Relaxed surfaces of BaYSb (I4/mmm)

Miller indices refer to the conventional cell with roughly a = 4.9 Å, c = 17.5 Å. A slab's termination, or an adsorbate's site, needn't be the most stable one. Unless it was free, the lattice is the bulk crystal's, which may come from another functional.

A (001) slab (4 Ba, 4 Sb and 4 Y atoms, net moment 3.9 μB), relaxed in r2SCAN+rVV10:
12
Lattice="4.8974 0 0 0 4.8974 0 0 0 31.1175" pbc="T T F"
Ba 0 0 7.891
Sb 2.449 2.449 8.938
Y 2.449 0 11.082
Y 0 2.449 11.082
Sb 2.449 2.449 13.207
Ba 0 0 14.263
Ba 2.449 2.449 16.855
Sb 0 0 17.91
Y 2.449 0 20.036
Y 0 2.449 20.036
Sb 0 0 22.18
Ba 2.449 2.449 23.227

A (112) slab (8 Ba, 8 Sb and 8 Y atoms, net moment 9.6 μB), relaxed in r2SCAN+rVV10:
24
Lattice="6.926 0 0 0 9.6033 0 0 0 27.1802" pbc="T T F"
Sb 0 0.709 8.094
Ba 3.463 1.635 8.151
Y 1.713 7.793 8.806
Y 5.213 7.793 8.806
Ba 0 4.165 9.151
Sb 3.463 5.132 9.549
Sb 3.463 9.123 11.144
Ba 0 0.482 11.604
Y 1.736 6.493 11.976
Y 5.19 6.493 11.976
Ba 3.463 2.913 12.436
Sb 0 3.896 12.768
Sb 0 7.818 14.412
Ba 3.463 8.801 14.744
Y 1.736 5.221 15.204
Y 5.19 5.221 15.204
Ba 0 1.628 15.577
Sb 3.463 2.591 16.037
Sb 3.463 6.582 17.631
Ba 0 7.549 18.029
Y 1.713 3.921 18.374
Y 5.213 3.921 18.374
Ba 3.463 0.475 19.03
Sb 0 1.402 19.087

A (100) slab (10 Ba, 10 Sb and 10 Y atoms, net moment 9.8 μB), relaxed in r2SCAN+rVV10:
30
Lattice="4.8974 0 0 0 17.9144 0 0 0 25.5949" pbc="T T F"
Ba 0 3.186 7.7
Y 2.449 8.957 7.738
Ba 0 14.728 7.7
Y 2.449 0 7.87
Sb 0 6.866 8.028
Sb 0 11.048 8.028
Y 0 0 10.317
Sb 2.449 2.147 10.294
Ba 2.449 5.794 10.29
Ba 2.449 12.121 10.29
Sb 2.449 15.768 10.294
Y 0 8.957 10.369
Y 2.449 0 12.797
Ba 0 3.153 12.797
Sb 0 6.817 12.797
Y 2.449 8.957 12.797
Sb 0 11.098 12.797
Ba 0 14.762 12.797
Y 0 8.957 15.226
Y 0 0 15.278
Sb 2.449 2.147 15.301
Ba 2.449 5.794 15.305
Ba 2.449 12.121 15.305
Sb 2.449 15.768 15.301
Sb 0 6.866 17.567
Sb 0 11.048 17.567
Y 2.449 0 17.724
Ba 0 3.186 17.895
Y 2.449 8.957 17.857
Ba 0 14.728 17.895

A (116) slab (10 Ba, 10 Sb and 10 Y atoms, net moment 10.7 μB), relaxed in r2SCAN+rVV10:
30
Lattice="6.926 0 0 0 13.7173 0 0 0 27.401" pbc="T T F"
Ba 0 9.614 8.027
Sb 3.463 10.351 8.792
Y 1.724 12.95 9.335
Y 5.202 12.95 9.335
Sb 0 1.77 9.778
Ba 3.463 7.095 10.13
Ba 3.463 2.566 10.169
Sb 0 7.768 10.984
Y 1.745 10.397 11.579
Y 5.181 10.397 11.579
Sb 3.463 13.075 12.041
Ba 0 4.422 12.156
Ba 0 13.712 12.823
Sb 3.463 5.06 13.052
Y 1.732 7.764 13.701
Y 5.195 7.764 13.701
Sb 0 10.467 14.349
Ba 3.463 1.815 14.578
Ba 3.463 11.106 15.245
Sb 0 2.453 15.36
Y 1.718 5.131 15.822
Y 5.208 5.131 15.822
Sb 3.463 7.76 16.417
Ba 0 12.962 17.232
Ba 0 8.433 17.271
Sb 3.463 0.04 17.623
Y 1.739 2.577 18.066
Y 5.187 2.577 18.066
Sb 0 5.176 18.609
Ba 3.463 5.913 19.374

A (107) slab (10 Ba, 10 Sb and 10 Y atoms, net moment 6.8 μB), relaxed in r2SCAN+rVV10 with the first 17 atoms held:
30
Lattice="4.8974 0 0 -2.4487 19.3403 0 0 0 30.7177" pbc="T T F"
Sb 2.449 0.797 12.228
Ba 2.449 17.483 12.436
Y 2.449 3.956 12.987
Ba 0 9.77 13.537
Sb 2.449 7.115 13.745
Y 0 1.786 14.121
Sb 0 15.797 14.497
Ba 2.449 13.143 14.705
Y 0 18.956 15.255
Ba 0 5.429 15.805
Sb 2.449 2.775 16.013
Y 2.449 16.786 16.389
Sb 0 11.456 16.765
Ba 2.449 8.802 16.973
Y 0 14.616 17.523
Ba 0 1.089 18.073
Sb 0 17.775 18.281
Ba 0 6.732 8.072
Sb 2.449 5.103 10.011
Ba 0 2.454 10.172
Y 2.449 8.26 10.747
Y 0 6.108 11.897
Y 2.449 12.542 18.634
Sb 0 7.282 18.924
Y 0 10.322 19.729
Ba 2.449 16.095 20.334
Sb 0 13.464 20.553
Y 2.449 7.953 20.909
Sb 0 9.155 22.562
Ba 2.449 11.584 22.617

A (101) slab (6 Ba, 6 Sb and 6 Y atoms, net moment 5.8 μB), relaxed in r2SCAN+rVV10 with the first 6 atoms held:
18
Lattice="4.8974 0 0 -2.4487 9.2859 0 0 0 29.1337" pbc="T T F"
Y 0 7.994 12.624
Ba 0 1.776 13.463
Sb 0 5.289 14.423
Y 2.449 7.349 14.986
Sb 2.449 0.122 15.549
Ba 2.449 3.635 16.51
Y 0 9.138 8.019
Ba 0 2.978 8.593
Sb 0 6.532 9.77
Y 2.449 8.547 10.288
Sb 2.449 1.402 10.783
Ba 2.449 4.893 11.791
Y 0 6.649 17.388
Ba 0 0.433 18.195
Sb 0 3.966 19.167
Y 2.449 6.141 19.974
Sb 0 8.172 20.162
Ba 2.449 2.305 21.225
